Relaxed crystal structures

AuSc15O16(SeO3)8 (P1), relaxed in r2SCAN:
{"group": "P1", "cell": {"a": 7.986, "b": 10.576, "c": 11.191, "alpha": 90.16, "beta": 113.51, "gamma": 88.57}, "sites": [["Au", "1a", 0.0091, 0.023, 0.1379], ["Sc", "1a", 0.0164, 0.5211, 0.1495], ["Sc", "1a", 0.9896, 0.2744, 0.3549], ["Sc", "1a", 0.97, 0.7739, 0.3454], ["Sc", "1a", 0.9789, 0.4762, 0.8485], ["Sc", "1a", 0.9862, 0.9746, 0.848], ["Sc", "1a", 0.0237, 0.227, 0.6523], ["Sc", "1a", 0.0197, 0.7279, 0.6489], ["Sc", "1a", 0.1958, 0.01, 0.4943], ["Sc", "1a", 0.1962, 0.5107, 0.4997], ["Sc", "1a", 0.8015, 0.2619, 0.0004], ["Sc", "1a", 0.7911, 0.7616, -0.0009], ["Sc", "1a", 0.8028, 0.4926, 0.5015], ["Sc", "1a", 0.8046, 0.9936, 0.4987], ["Sc", "1a", 0.2119, 0.2432, 1.0056], ["Sc", "1a", 0.1933, 0.7305, 1.0018], ["Se", "1a", 0.4109, 0.0548, 0.8365], ["Se", "1a", 0.4039, 0.5526, 0.8351], ["Se", "1a", 0.6011, 0.3045, 0.6654], ["Se", "1a", 0.6026, 0.806, 0.6634], ["Se", "1a", 0.6004, 0.4519, 0.1649], ["Se", "1a", 0.5633, 0.9352, 0.1614], ["Se", "1a", 0.4146, 0.2086, 0.3471], ["Se", "1a", 0.3939, 0.6929, 0.334], ["O", "1a", 0.039, 0.3759, 0.5345], ["O", "1a", 0.0393, 0.8749, 0.5299], ["O", "1a", 0.9665, 0.1212, 0.971], ["O", "1a", 0.9585, 0.6238, 0.9661], ["O", "1a", 0.966, 0.1268, 0.4686], ["O", "1a", 0.9589, 0.6262, 0.4661], ["O", "1a", 0.0349, 0.3731, 0.0313], ["O", "1a", 0.0339, 0.8703, 0.0367], ["O", "1a", 0.1124, 0.3179, 0.8228], ["O", "1a", 0.1121, 0.816, 0.8237], ["O", "1a", 0.8954, 0.0703, 0.6811], ["O", "1a", 0.8899, 0.5727, 0.6791], ["O", "1a", 0.9043, 0.1828, 0.183], ["O", "1a", 0.8822, 0.6808, 0.1765], ["O", "1a", 0.1118, 0.4309, 0.3228], ["O", "1a", 0.091, 0.9325, 0.3105], ["O", "1a", 0.2641, 0.0697, 0.9165], ["O", "1a", 0.2562, 0.5671, 0.9131], ["O", "1a", 0.7489, 0.3245, 0.5895], ["O", "1a", 0.748, 0.8251, 0.5853], ["O", "1a", 0.749, 0.4299, 0.0882], ["O", "1a", 0.6688, 0.9155, 0.0585], ["O", "1a", 0.2572, 0.1787, 0.4154], ["O", "1a", 0.2496, 0.6797, 0.414], ["O", "1a", 0.2704, 0.1173, 0.6868], ["O", "1a", 0.2665, 0.6166, 0.6862], ["O", "1a", 0.7341, 0.3667, 0.8147], ["O", "1a", 0.7352, 0.8697, 0.812], ["O", "1a", 0.7323, 0.3824, 0.3124], ["O", "1a", 0.7275, 0.8849, 0.3104], ["O", "1a", 0.3029, 0.1618, 0.1935], ["O", "1a", 0.2616, 0.6226, 0.189], ["O", "1a", 0.454, 0.3394, 0.0894], ["O", "1a", 0.4335, 0.8061, 0.1228], ["O", "1a", 0.5566, 0.0832, 0.4094], ["O", "1a", 0.5453, 0.575, 0.4044], ["O", "1a", 0.5502, 0.1763, 0.9005], ["O", "1a", 0.5429, 0.6728, 0.9001], ["O", "1a", 0.452, 0.4243, 0.6007], ["O", "1a", 0.4509, 0.9237, 0.5951]]}

AgSc15O16(SeO3)8 (P1), relaxed in r2SCAN:
{"group": "P1", "cell": {"a": 7.965, "b": 10.563, "c": 11.187, "alpha": 90.06, "beta": 113.35, "gamma": 88.91}, "sites": [["Ag", "1a", 0.0121, 0.0238, 0.1397], ["Sc", "1a", 0.017, 0.5215, 0.1496], ["Sc", "1a", 0.9887, 0.2739, 0.3542], ["Sc", "1a", 0.972, 0.774, 0.3457], ["Sc", "1a", 0.9792, 0.4763, 0.8489], ["Sc", "1a", 0.9852, 0.9744, 0.849], ["Sc", "1a", 0.0226, 0.2268, 0.6521], ["Sc", "1a", 0.0196, 0.7279, 0.649], ["Sc", "1a", 0.1968, 0.0103, 0.495], ["Sc", "1a", 0.197, 0.5107, 0.4994], ["Sc", "1a", 0.8011, 0.2608, 0.001], ["Sc", "1a", 0.7928, 0.7614, 0.9995], ["Sc", "1a", 0.8028, 0.4921, 0.5014], ["Sc", "1a", 0.8039, 0.9929, 0.4991], ["Sc", "1a", 0.2099, 0.2427, 0.0051], ["Sc", "1a", 0.1953, 0.7325, 0.0015], ["Se", "1a", 0.4094, 0.0547, 0.8362], ["Se", "1a", 0.4042, 0.5531, 0.8351], ["Se", "1a", 0.5997, 0.3044, 0.6654], ["Se", "1a", 0.6008, 0.8053, 0.6635], ["Se", "1a", 0.5999, 0.451, 0.1657], ["Se", "1a", 0.5712, 0.9387, 0.1621], ["Se", "1a", 0.4118, 0.2056, 0.3426], ["Se", "1a", 0.3966, 0.694, 0.3337], ["O", "1a", 0.0388, 0.3756, 0.5341], ["O", "1a", 0.039, 0.875, 0.5301], ["O", "1a", 0.966, 0.1219, 0.9711], ["O", "1a", 0.9597, 0.6242, 0.9665], ["O", "1a", 0.966, 0.1265, 0.4688], ["O", "1a", 0.9603, 0.6261, 0.4664], ["O", "1a", 0.0352, 0.3732, 0.0319], ["O", "1a", 0.0326, 0.8713, 0.0344], ["O", "1a", 0.1121, 0.3177, 0.8227], ["O", "1a", 0.1123, 0.8165, 0.823], ["O", "1a", 0.8936, 0.0698, 0.6811], ["O", "1a", 0.8897, 0.5718, 0.6792], ["O", "1a", 0.8961, 0.1819, 0.1817], ["O", "1a", 0.8829, 0.6803, 0.177], ["O", "1a", 0.1122, 0.4309, 0.3223], ["O", "1a", 0.0969, 0.9321, 0.3125], ["O", "1a", 0.2628, 0.0694, 0.9165], ["O", "1a", 0.2569, 0.5671, 0.9138], ["O", "1a", 0.7472, 0.3232, 0.5883], ["O", "1a", 0.7466, 0.8235, 0.5848], ["O", "1a", 0.7469, 0.4301, 0.0873], ["O", "1a", 0.6856, 0.9201, 0.064], ["O", "1a", 0.2577, 0.1795, 0.4151], ["O", "1a", 0.2519, 0.6804, 0.4139], ["O", "1a", 0.2695, 0.1168, 0.6868], ["O", "1a", 0.2667, 0.6167, 0.6863], ["O", "1a", 0.7339, 0.3664, 0.8144], ["O", "1a", 0.7343, 0.8686, 0.8118], ["O", "1a", 0.7336, 0.3831, 0.313], ["O", "1a", 0.7292, 0.8848, 0.3112], ["O", "1a", 0.293, 0.1536, 0.1911], ["O", "1a", 0.2629, 0.6252, 0.1882], ["O", "1a", 0.4541, 0.336, 0.094], ["O", "1a", 0.4364, 0.8115, 0.118], ["O", "1a", 0.5547, 0.0815, 0.4067], ["O", "1a", 0.546, 0.5751, 0.4029], ["O", "1a", 0.5485, 0.1768, 0.8998], ["O", "1a", 0.5429, 0.6743, 0.9001], ["O", "1a", 0.4526, 0.4251, 0.6008], ["O", "1a", 0.4513, 0.924, 0.5959]]}

CuSc15O16(SeO3)8 (P1), relaxed in r2SCAN:
{"group": "P1", "cell": {"a": 7.962, "b": 10.481, "c": 11.129, "alpha": 90.04, "beta": 113.19, "gamma": 88.99}, "sites": [["Cu", "1a", 0.0112, 0.0229, 0.1378], ["Sc", "1a", 0.0161, 0.5215, 0.149], ["Sc", "1a", 0.9884, 0.2719, 0.351], ["Sc", "1a", 0.9715, 0.7765, 0.3428], ["Sc", "1a", 0.9798, 0.4758, 0.8501], ["Sc", "1a", 0.9828, 0.9753, 0.8505], ["Sc", "1a", 0.0239, 0.227, 0.652], ["Sc", "1a", 0.0202, 0.7283, 0.6486], ["Sc", "1a", 0.1958, 0.0105, 0.4898], ["Sc", "1a", 0.1983, 0.5108, 0.4994], ["Sc", "1a", 0.8026, 0.2544, 0.0029], ["Sc", "1a", 0.792, 0.7639, 1.0006], ["Sc", "1a", 0.8033, 0.4921, 0.501], ["Sc", "1a", 0.8037, 0.9933, 0.4989], ["Sc", "1a", 0.2092, 0.2394, 0.0068], ["Sc", "1a", 0.194, 0.7365, 0.0039], ["Se", "1a", 0.4073, 0.0519, 0.8345], ["Se", "1a", 0.4037, 0.5532, 0.8367], ["Se", "1a", 0.5998, 0.303, 0.6654], ["Se", "1a", 0.6004, 0.8044, 0.663], ["Se", "1a", 0.5997, 0.4477, 0.1667], ["Se", "1a", 0.5744, 0.9432, 0.1629], ["Se", "1a", 0.4093, 0.2041, 0.3394], ["Se", "1a", 0.3983, 0.6957, 0.3336], ["O", "1a", 0.0397, 0.3755, 0.5332], ["O", "1a", 0.0398, 0.8756, 0.5277], ["O", "1a", 0.971, 0.1151, 0.9809], ["O", "1a", 0.9596, 0.6261, 0.9672], ["O", "1a", 0.966, 0.1266, 0.4677], ["O", "1a", 0.9609, 0.6267, 0.4653], ["O", "1a", 0.0348, 0.3712, 0.0329], ["O", "1a", 0.0316, 0.878, 0.0416], ["O", "1a", 0.1138, 0.3171, 0.824], ["O", "1a", 0.1097, 0.8173, 0.8239], ["O", "1a", 0.8924, 0.0706, 0.6817], ["O", "1a", 0.8906, 0.5716, 0.6797], ["O", "1a", 0.9067, 0.1678, 0.1823], ["O", "1a", 0.8785, 0.6785, 0.1767], ["O", "1a", 0.1135, 0.4304, 0.3216], ["O", "1a", 0.0881, 0.9391, 0.3003], ["O", "1a", 0.2617, 0.0682, 0.9159], ["O", "1a", 0.2575, 0.5683, 0.9167], ["O", "1a", 0.747, 0.3226, 0.5876], ["O", "1a", 0.747, 0.8228, 0.5845], ["O", "1a", 0.7489, 0.4239, 0.0902], ["O", "1a", 0.6925, 0.9249, 0.0665], ["O", "1a", 0.2608, 0.1825, 0.4178], ["O", "1a", 0.2523, 0.6837, 0.4136], ["O", "1a", 0.2691, 0.1155, 0.6851], ["O", "1a", 0.2668, 0.6173, 0.6872], ["O", "1a", 0.7362, 0.3627, 0.8158], ["O", "1a", 0.7324, 0.8697, 0.8118], ["O", "1a", 0.7335, 0.3802, 0.3145], ["O", "1a", 0.7281, 0.8848, 0.3118], ["O", "1a", 0.2858, 0.1448, 0.191], ["O", "1a", 0.263, 0.6265, 0.188], ["O", "1a", 0.4548, 0.3304, 0.0974], ["O", "1a", 0.4365, 0.8168, 0.1152], ["O", "1a", 0.5545, 0.0813, 0.4069], ["O", "1a", 0.5454, 0.5749, 0.4028], ["O", "1a", 0.5488, 0.1738, 0.8987], ["O", "1a", 0.5434, 0.6749, 0.9009], ["O", "1a", 0.4546, 0.4261, 0.6032], ["O", "1a", 0.4503, 0.923, 0.5936]]}

CuSc15O16(SeO3)8 (P1), relaxed in r2SCAN:
{"group": "P1", "cell": {"a": 7.875, "b": 10.509, "c": 11.189, "alpha": 89.72, "beta": 113.07, "gamma": 90.43}, "sites": [["Cu", "1a", 0.0127, 0.0249, 0.1443], ["Sc", "1a", 0.0204, 0.5228, 0.1499], ["Sc", "1a", 0.9843, 0.2728, 0.3508], ["Sc", "1a", 0.9799, 0.7752, 0.3455], ["Sc", "1a", 0.9821, 0.4777, 0.8509], ["Sc", "1a", 0.9806, 0.9755, 0.8506], ["Sc", "1a", 0.0187, 0.2271, 0.6505], ["Sc", "1a", 0.0199, 0.7275, 0.6494], ["Sc", "1a", 0.1969, 0.0107, 0.4945], ["Sc", "1a", 0.2003, 0.5125, 0.4991], ["Sc", "1a", 0.8011, 0.2559, 0.0026], ["Sc", "1a", 0.8061, 0.7622, 1.0025], ["Sc", "1a", 0.8022, 0.4898, 0.501], ["Sc", "1a", 0.8007, 0.9895, 0.5006], ["Sc", "1a", 0.1966, 0.2379, -0.0011], ["Sc", "1a", 0.2042, 0.7429, 0.001], ["Se", "1a", 0.4018, 0.0531, 0.8328], ["Se", "1a", 0.4061, 0.5537, 0.835], ["Se", "1a", 0.5937, 0.3044, 0.6655], ["Se", "1a", 0.5935, 0.8033, 0.6652], ["Se", "1a", 0.5949, 0.4416, 0.1664], ["Se", "1a", 0.6038, 0.9516, 0.1643], ["Se", "1a", 0.3984, 0.1884, 0.329], ["Se", "1a", 0.4088, 0.698, 0.3346], ["O", "1a", 0.0386, 0.3756, 0.533], ["O", "1a", 0.0362, 0.8753, 0.5298], ["O", "1a", 0.9596, 0.1212, 0.969], ["O", "1a", 0.9668, 0.6263, 0.9686], ["O", "1a", 0.9627, 0.1258, 0.4677], ["O", "1a", 0.9641, 0.626, 0.4665], ["O", "1a", 0.0371, 0.3738, 0.0331], ["O", "1a", 0.0438, 0.8773, 0.0365], ["O", "1a", 0.1117, 0.3187, 0.8216], ["O", "1a", 0.1118, 0.819, 0.8207], ["O", "1a", 0.8864, 0.0684, 0.679], ["O", "1a", 0.889, 0.5686, 0.6793], ["O", "1a", 0.8959, 0.1766, 0.1822], ["O", "1a", 0.8862, 0.6789, 0.1784], ["O", "1a", 0.1147, 0.4324, 0.3215], ["O", "1a", 0.1034, 0.937, 0.3129], ["O", "1a", 0.2551, 0.0693, 0.9127], ["O", "1a", 0.2616, 0.5696, 0.9167], ["O", "1a", 0.74, 0.3184, 0.5847], ["O", "1a", 0.7404, 0.8183, 0.5848], ["O", "1a", 0.7436, 0.4257, 0.0883], ["O", "1a", 0.7539, 0.9365, 0.0855], ["O", "1a", 0.2618, 0.1832, 0.4168], ["O", "1a", 0.2605, 0.6851, 0.4138], ["O", "1a", 0.2665, 0.1169, 0.685], ["O", "1a", 0.2685, 0.6182, 0.6873], ["O", "1a", 0.7342, 0.3649, 0.8143], ["O", "1a", 0.7322, 0.8666, 0.8132], ["O", "1a", 0.7323, 0.38, 0.3147], ["O", "1a", 0.733, 0.8844, 0.3115], ["O", "1a", 0.2526, 0.1238, 0.1828], ["O", "1a", 0.2708, 0.635, 0.1866], ["O", "1a", 0.4541, 0.3172, 0.1029], ["O", "1a", 0.4617, 0.8302, 0.0933], ["O", "1a", 0.5404, 0.067, 0.3961], ["O", "1a", 0.5475, 0.5743, 0.3996], ["O", "1a", 0.5453, 0.1751, 0.899], ["O", "1a", 0.552, 0.6745, 0.8996], ["O", "1a", 0.4555, 0.4289, 0.6027], ["O", "1a", 0.4515, 0.9254, 0.6003]]}

PdSc15O16(SeO3)8 (P1), relaxed in r2SCAN:
{"group": "P1", "cell": {"a": 10.865, "b": 10.555, "c": 7.916, "alpha": 90.27, "beta": 108.76, "gamma": 89.59}, "sites": [["Pd", "1a", 0.3723, 0.976, 0.3326], ["Sc", "1a", 0.0099, 0.5108, 0.7638], ["Sc", "1a", 0.0113, 0.0108, 0.765], ["Sc", "1a", 0.0118, 0.4896, 0.1618], ["Sc", "1a", 0.0167, 0.9916, 0.1642], ["Sc", "1a", 0.1576, 0.7276, 0.0964], ["Sc", "1a", 0.1655, 0.2272, 0.0928], ["Sc", "1a", 0.3615, 0.4799, 0.3311], ["Sc", "1a", 0.5094, 0.742, 0.2606], ["Sc", "1a", 0.5102, 0.2406, 0.2624], ["Sc", "1a", 0.51, 0.7614, 0.6636], ["Sc", "1a", 0.5107, 0.2655, 0.6621], ["Sc", "1a", 0.6617, 0.0275, 0.5967], ["Sc", "1a", 0.6616, 0.525, 0.5935], ["Sc", "1a", 0.8602, 0.775, 0.8315], ["Sc", "1a", 0.8623, 0.2742, 0.8329], ["Se", "1a", 0.1764, 0.8052, 0.533], ["Se", "1a", 0.1778, 0.3061, 0.5316], ["Se", "1a", 0.3451, 0.5554, 0.8928], ["Se", "1a", 0.3481, 0.058, 0.8859], ["Se", "1a", 0.6762, 0.4474, 0.0339], ["Se", "1a", 0.6761, 0.9465, 0.0333], ["Se", "1a", 0.8459, 0.697, 0.3933], ["Se", "1a", 0.8467, 0.197, 0.3949], ["O", "1a", 0.0426, 0.8755, 0.9584], ["O", "1a", 0.0445, 0.3757, 0.9582], ["O", "1a", 0.0954, 0.8206, 0.3072], ["O", "1a", 0.0975, 0.3188, 0.3054], ["O", "1a", 0.11, 0.4268, 0.6084], ["O", "1a", 0.1112, 0.9279, 0.6099], ["O", "1a", 0.1889, 0.5694, 0.254], ["O", "1a", 0.1972, 0.619, 0.8826], ["O", "1a", 0.1977, 0.0671, 0.2466], ["O", "1a", 0.1994, 0.1176, 0.8817], ["O", "1a", 0.3241, 0.3725, 0.5419], ["O", "1a", 0.3256, 0.8645, 0.5483], ["O", "1a", 0.3283, 0.8187, 0.1762], ["O", "1a", 0.3335, 0.3222, 0.1701], ["O", "1a", 0.4054, 0.1835, 0.8064], ["O", "1a", 0.4105, 0.6761, 0.8156], ["O", "1a", 0.4247, 0.5727, 0.1187], ["O", "1a", 0.4369, 0.0729, 0.108], ["O", "1a", 0.4754, 0.1292, 0.4682], ["O", "1a", 0.4788, 0.6283, 0.466], ["O", "1a", 0.5441, 0.3773, 0.4583], ["O", "1a", 0.5439, 0.8796, 0.4536], ["O", "1a", 0.5962, 0.4344, 0.8074], ["O", "1a", 0.5964, 0.9327, 0.8061], ["O", "1a", 0.6114, 0.3255, 0.1094], ["O", "1a", 0.6113, 0.8234, 0.1071], ["O", "1a", 0.6893, 0.6839, 0.7517], ["O", "1a", 0.6899, 0.1845, 0.7534], ["O", "1a", 0.6973, 0.6356, 0.3823], ["O", "1a", 0.6985, 0.1344, 0.3841], ["O", "1a", 0.8244, 0.3839, 0.0436], ["O", "1a", 0.825, 0.8848, 0.0441], ["O", "1a", 0.8313, 0.9332, 0.6727], ["O", "1a", 0.8321, 0.4318, 0.6726], ["O", "1a", 0.9099, 0.5746, 0.3149], ["O", "1a", 0.9125, 0.0762, 0.3157], ["O", "1a", 0.9251, 0.6813, 0.6193], ["O", "1a", 0.9265, 0.1809, 0.6208], ["O", "1a", 0.977, 0.6259, 0.9674], ["O", "1a", 0.9809, 0.1268, 0.9695]]}

AgSc15O16(SeO3)8 (P1), relaxed in r2SCAN:
{"group": "P1", "cell": {"a": 9.625, "b": 10.556, "c": 11.181, "alpha": 90.05, "beta": 109.08, "gamma": 55.76}, "sites": [["Ag", "1a", 0.0114, 0.0173, 0.1399], ["Sc", "1a", 0.0159, 0.5137, 0.1495], ["Sc", "1a", 0.99, 0.2784, 0.3546], ["Sc", "1a", 0.9702, 0.789, 0.3452], ["Sc", "1a", 0.9794, 0.4866, 0.8494], ["Sc", "1a", 0.9844, 0.9819, 0.8489], ["Sc", "1a", 0.0221, 0.2159, 0.6525], ["Sc", "1a", 0.0203, 0.7173, 0.649], ["Sc", "1a", 0.1964, 0.9114, 0.4948], ["Sc", "1a", 0.1982, 0.4122, 0.4995], ["Sc", "1a", 0.796, 0.3624, 0.0008], ["Sc", "1a", 0.7962, 0.8632, 0.9997], ["Sc", "1a", 0.8041, 0.5893, 0.502], ["Sc", "1a", 0.8028, 0.0917, 0.4991], ["Sc", "1a", 0.2024, 0.14, 0.0062], ["Sc", "1a", 0.2018, 0.6336, 0.0015], ["Se", "1a", 0.4053, 0.8516, 0.8371], ["Se", "1a", 0.4073, 0.3502, 0.8342], ["Se", "1a", 0.5984, 0.5042, 0.6638], ["Se", "1a", 0.6009, 0.0052, 0.6644], ["Se", "1a", 0.5917, 0.6449, 0.1679], ["Se", "1a", 0.5826, 0.1628, 0.1619], ["Se", "1a", 0.411, 0.9948, 0.3393], ["Se", "1a", 0.3971, 0.499, 0.3342], ["O", "1a", 0.0421, 0.354, 0.535], ["O", "1a", 0.0364, 0.8571, 0.5295], ["O", "1a", 0.9609, 0.1404, 0.9706], ["O", "1a", 0.9644, 0.6427, 0.9674], ["O", "1a", 0.9653, 0.1436, 0.469], ["O", "1a", 0.9618, 0.6451, 0.4666], ["O", "1a", 0.0256, 0.3599, 0.0305], ["O", "1a", 0.0385, 0.8518, 0.0356], ["O", "1a", 0.111, 0.2617, 0.8238], ["O", "1a", 0.1137, 0.7601, 0.8227], ["O", "1a", 0.8916, 0.124, 0.6807], ["O", "1a", 0.8914, 0.6256, 0.6801], ["O", "1a", 0.8935, 0.2338, 0.182], ["O", "1a", 0.8821, 0.7388, 0.1766], ["O", "1a", 0.112, 0.3754, 0.3218], ["O", "1a", 0.0978, 0.8822, 0.3127], ["O", "1a", 0.2578, 0.9404, 0.9161], ["O", "1a", 0.2611, 0.4369, 0.9144], ["O", "1a", 0.7468, 0.4485, 0.5871], ["O", "1a", 0.7468, 0.9503, 0.5856], ["O", "1a", 0.7383, 0.558, 0.088], ["O", "1a", 0.6909, 0.0762, 0.062], ["O", "1a", 0.2578, 0.0492, 0.414], ["O", "1a", 0.2519, 0.5563, 0.4136], ["O", "1a", 0.2682, 0.9808, 0.687], ["O", "1a", 0.2678, 0.4844, 0.686], ["O", "1a", 0.7305, 0.5016, 0.8124], ["O", "1a", 0.7366, -0.001, 0.8131], ["O", "1a", 0.7343, 0.5125, 0.3161], ["O", "1a", 0.73, 0.0235, 0.3091], ["O", "1a", 0.2921, -0.0035, 0.1901], ["O", "1a", 0.2639, 0.4981, 0.1878], ["O", "1a", 0.4553, 0.5898, 0.104], ["O", "1a", 0.4237, 0.1308, 0.1137], ["O", "1a", 0.554, 0.7997, 0.4062], ["O", "1a", 0.5472, 0.3059, 0.4039], ["O", "1a", 0.543, 0.9051, 0.9013], ["O", "1a", 0.5456, 0.4032, 0.8986], ["O", "1a", 0.4498, 0.6976, 0.5961], ["O", "1a", 0.4544, 0.1993, 0.6001]]}

AgSc15O16(SeO3)8 (P1), relaxed in r2SCAN:
{"group": "P1", "cell": {"a": 9.678, "b": 10.647, "c": 11.314, "alpha": 90.28, "beta": 109.41, "gamma": 55.62}, "sites": [["Ag", "1a", 1.0352, 0.0011, 0.1655], ["Sc", "1a", 0.0197, 0.5169, 0.1499], ["Sc", "1a", 1.0063, 0.2687, 0.3719], ["Sc", "1a", 0.9788, 0.7846, 0.35], ["Sc", "1a", 0.9836, 0.4842, 0.8487], ["Sc", "1a", 0.9866, 0.9813, 0.8523], ["Sc", "1a", 0.0218, 0.2125, 0.6556], ["Sc", "1a", 0.0195, 0.7193, 0.6501], ["Sc", "1a", 0.1992, 0.9048, 0.5005], ["Sc", "1a", 0.1954, 0.4135, 0.5], ["Sc", "1a", 0.8042, 0.3548, 0.9751], ["Sc", "1a", 0.8007, 0.8673, 1.001], ["Sc", "1a", 0.8011, 0.5968, 0.5043], ["Sc", "1a", 0.8037, 0.0883, 0.5017], ["Sc", "1a", 0.2043, 0.1369, 0.0041], ["Sc", "1a", 0.1829, 0.6408, -0.0067], ["Se", "1a", 0.4098, 0.8561, 0.8398], ["Se", "1a", 0.4077, 0.354, 0.834], ["Se", "1a", 0.5983, 0.5061, 0.6572], ["Se", "1a", 0.5976, 0.0087, 0.6634], ["Se", "1a", 0.6531, 0.5257, 0.1641], ["Se", "1a", 0.5879, 0.1561, 0.1633], ["Se", "1a", 0.4087, -0.0023, 0.3406], ["Se", "1a", 0.3955, 0.4948, 0.3346], ["O", "1a", 0.04, 0.352, 0.5336], ["O", "1a", 0.0337, 0.8573, 0.5358], ["O", "1a", 0.9635, 0.148, 0.9593], ["O", "1a", 0.9593, 0.6403, 0.9654], ["O", "1a", 0.9641, 0.1418, 0.469], ["O", "1a", 0.9631, 0.6426, 0.4695], ["O", "1a", 0.0249, 0.3611, 0.0312], ["O", "1a", 0.0276, 0.8509, 0.0174], ["O", "1a", 0.111, 0.2624, 0.8231], ["O", "1a", 0.1145, 0.7595, 0.8196], ["O", "1a", 0.8908, 0.1243, 0.6794], ["O", "1a", 0.8912, 0.6244, 0.6802], ["O", "1a", 0.7067, 0.5945, 0.0716], ["O", "1a", 0.8946, 0.7372, 0.1769], ["O", "1a", 0.0987, 0.3798, 0.3186], ["O", "1a", 0.1359, 0.8426, 0.3431], ["O", "1a", 0.2602, 0.9418, 0.9156], ["O", "1a", 0.26, 0.4376, 0.9111], ["O", "1a", 0.7453, 0.4503, 0.5818], ["O", "1a", 0.7435, 0.9507, 0.5855], ["O", "1a", 0.79, 0.3317, 0.1695], ["O", "1a", 0.7074, 0.0762, 0.0699], ["O", "1a", 0.2559, 0.0488, 0.4151], ["O", "1a", 0.2553, 0.5414, 0.4139], ["O", "1a", 0.2682, 0.9831, 0.6897], ["O", "1a", 0.2663, 0.4833, 0.6854], ["O", "1a", 0.7366, 0.4961, 0.8068], ["O", "1a", 0.73, 1.0068, 0.8086], ["O", "1a", 0.7333, 0.5182, 0.3182], ["O", "1a", 0.7363, 0.0196, 0.3101], ["O", "1a", 0.2786, 0.012, 0.1918], ["O", "1a", 0.2642, 0.4961, 0.1865], ["O", "1a", 0.4379, 0.6053, 0.1081], ["O", "1a", 0.4364, 0.1164, 0.1093], ["O", "1a", 0.5515, 0.8041, 0.4045], ["O", "1a", 0.551, 0.3023, 0.3988], ["O", "1a", 0.5421, 0.9143, 0.9004], ["O", "1a", 0.54, 0.4134, 0.8964], ["O", "1a", 0.4591, 0.6989, 0.6016], ["O", "1a", 0.4487, 0.2011, 0.5936]]}

AgSc15O16(SeO3)8 (P1), relaxed in r2SCAN:
{"group": "P1", "cell": {"a": 9.5, "b": 10.584, "c": 11.232, "alpha": 90.26, "beta": 109.28, "gamma": 56.29}, "sites": [["Ag", "1a", 0.1964, 0.9183, 0.4994], ["Sc", "1a", 0.0179, 0.0161, 0.1476], ["Sc", "1a", 0.0191, 0.5139, 0.1502], ["Sc", "1a", 0.982, 0.2839, 0.3475], ["Sc", "1a", 0.9834, 0.7794, 0.3522], ["Sc", "1a", 0.9815, 0.4864, 0.8509], ["Sc", "1a", 0.9806, 0.986, 0.8491], ["Sc", "1a", 0.0155, 0.2209, 0.6503], ["Sc", "1a", 0.019, 0.7147, 0.6529], ["Sc", "1a", 0.1988, 0.4105, 0.5004], ["Sc", "1a", 0.8014, 0.3599, -0.0005], ["Sc", "1a", 0.8022, 0.8587, 0.0019], ["Sc", "1a", 0.7995, 0.589, 0.5007], ["Sc", "1a", 0.7995, 0.0866, 0.5015], ["Sc", "1a", 0.1983, 0.1411, 0.9983], ["Sc", "1a", 0.1987, 0.6411, 1.0001], ["Se", "1a", 0.4006, 0.8558, 0.8308], ["Se", "1a", 0.4047, 0.352, 0.8356], ["Se", "1a", 0.5899, 0.5177, 0.662], ["Se", "1a", 0.5925, 0.0076, 0.6655], ["Se", "1a", 0.5963, 0.6478, 0.1651], ["Se", "1a", 0.5971, 0.1462, 0.1662], ["Se", "1a", 0.4075, 0.9925, 0.3328], ["Se", "1a", 0.4073, 0.4895, 0.3371], ["O", "1a", 0.0355, 0.3565, 0.5315], ["O", "1a", 0.0318, 0.8545, 0.533], ["O", "1a", 0.9627, 0.1434, 0.9664], ["O", "1a", 0.9643, 0.6428, 0.9688], ["O", "1a", 0.9485, 0.1533, 0.4608], ["O", "1a", 0.9635, 0.6419, 0.4689], ["O", "1a", 0.0373, 0.3568, 0.0324], ["O", "1a", 0.0365, 0.8574, 0.0325], ["O", "1a", 0.1112, 0.2641, 0.821], ["O", "1a", 0.1116, 0.7624, 0.8221], ["O", "1a", 0.891, 0.1215, 0.6786], ["O", "1a", 0.8892, 0.6224, 0.6799], ["O", "1a", 0.8894, 0.2374, 0.1776], ["O", "1a", 0.8895, 0.7365, 0.1799], ["O", "1a", 0.1113, 0.3774, 0.3208], ["O", "1a", 0.1109, 0.8714, 0.3149], ["O", "1a", 0.2573, 0.9413, 0.9133], ["O", "1a", 0.2587, 0.4408, 0.9155], ["O", "1a", 0.7414, 0.4461, 0.5845], ["O", "1a", 0.7396, 0.9473, 0.5858], ["O", "1a", 0.7423, 0.5589, 0.0852], ["O", "1a", 0.7413, 0.0599, 0.0849], ["O", "1a", 0.2634, 0.056, 0.4149], ["O", "1a", 0.2608, 0.55, 0.417], ["O", "1a", 0.267, 0.9943, 0.6878], ["O", "1a", 0.2668, 0.4826, 0.688], ["O", "1a", 0.7349, 0.4979, 0.8133], ["O", "1a", 0.7327, -0.0008, 0.8137], ["O", "1a", 0.7336, 0.5165, 0.3124], ["O", "1a", 0.7341, 0.014, 0.313], ["O", "1a", 0.2667, 1.0005, 0.1851], ["O", "1a", 0.2677, 0.4999, 0.188], ["O", "1a", 0.453, 0.598, 0.1005], ["O", "1a", 0.4531, 0.0973, 0.0999], ["O", "1a", 0.5482, 0.8005, 0.3949], ["O", "1a", 0.5443, 0.297, 0.3995], ["O", "1a", 0.5498, 0.8981, 0.9014], ["O", "1a", 0.5471, 0.4027, 0.8997], ["O", "1a", 0.4762, 0.7082, 0.6033], ["O", "1a", 0.454, 0.2, 0.6026]]}
